Relaxed structures: In0.125Ga0.875As0.125Sb0.875/AlAs0.125Sb0.875 on GaSb(001)

Each layer is strained to the substrate's lattice, and an alloy is one quasirandom cell.

A superlattice of the two layers (Al24As7Ga21In3Sb41), relaxed in r2SCAN:
96
Lattice="8.6394 0 0 0 8.6394 0 0 0 36.5838" pbc="T T T"
Ga 4.274 4.204 0.655
Ga 0.028 4.302 0.719
Ga 4.228 0.102 0.788
In 0.092 0.016 0.857
Sb 6.46 4.289 2.203
As 2.268 0.043 2.335
Sb 6.377 0.032 2.342
Sb 2.167 4.284 2.252
Ga 2.204 6.566 3.665
Ga 2.173 2.081 3.779
Ga 6.48 2.191 3.837
Ga 6.438 6.451 3.764
Sb 0.034 6.494 5.212
Sb 4.311 2.161 5.336
Sb 4.284 6.481 5.28
Sb 0.017 2.145 5.356
Ga 4.282 4.341 6.809
Ga 0.041 4.378 6.825
Ga 4.301 8.62 6.834
Ga 0.014 8.579 6.853
Sb 6.452 4.43 8.302
Sb 6.46 8.523 8.335
Sb 2.19 4.349 8.393
Sb 2.175 8.615 8.418
Ga 2.183 2.181 9.897
In 6.464 2.161 9.91
Ga 2.262 6.463 9.989
Ga 6.348 6.472 9.992
Sb 8.633 6.411 11.388
Sb 0.102 2.241 11.483
As 4.295 6.489 11.475
Sb 4.224 2.148 11.555
Ga 4.311 4.439 12.933
Ga 0.007 4.359 13.017
Ga 4.218 8.521 12.997
In 0.114 8.612 13.077
Sb 2.181 4.37 14.501
Sb 6.462 4.352 14.524
Sb 6.38 8.609 14.542
As 2.28 8.59 14.568
Ga 2.22 2.076 15.904
Ga 6.442 2.144 16.028
Ga 2.185 6.563 16.011
Ga 6.481 6.499 16.106
Sb 0.051 2.112 17.464
Sb 4.285 2.136 17.554
Sb 0.047 6.525 17.592
Sb 4.295 6.507 17.594
Al 0.039 4.273 19.027
Al 4.294 4.312 19.058
Al 0.122 0.048 19.168
Al 4.217 0.012 19.161
As 2.183 0.039 20.623
Sb 6.477 0.036 20.596
Sb 2.168 4.295 20.622
Sb 6.482 4.28 20.564
Al 2.166 6.59 22.01
Al 2.26 2.065 22.118
Al 6.488 6.474 22.07
Al 6.376 2.16 22.187
Sb 0.014 2.146 23.596
As 4.303 2.143 23.598
Sb 0.021 6.493 23.59
Sb 4.311 6.488 23.585
Al 4.306 4.213 25.037
Al 8.638 0.002 25.145
Al 4.323 0.098 25.051
Al 0.016 4.317 25.128
Sb 2.181 0.012 26.645
Sb 6.459 0.014 26.645
Sb 2.184 4.303 26.649
Sb 6.459 4.304 26.651
Al 6.483 2.141 28.225
Al 2.157 2.157 28.207
Al 2.171 6.479 28.187
Al 6.468 6.497 28.204
Sb 0.013 2.142 29.774
Sb 4.308 2.131 29.755
Sb 0.012 6.496 29.772
Sb 4.306 6.509 29.754
Al 4.323 4.321 31.239
Al 8.63 4.305 31.312
Al 0.106 0.014 31.379
Al 4.216 -0.001 31.355
As 2.18 0.022 32.814
Sb 6.461 0.014 32.818
Sb 2.197 4.306 32.8
Sb 6.434 4.299 32.842
Al 2.184 6.58 34.21
Al 2.267 2.07 34.291
Al 6.447 6.492 34.347
Al 6.334 2.137 34.416
Sb 0.019 2.2 35.735
As 4.261 2.11 35.828
Sb 0.039 6.437 35.766
Sb 4.268 6.516 35.863
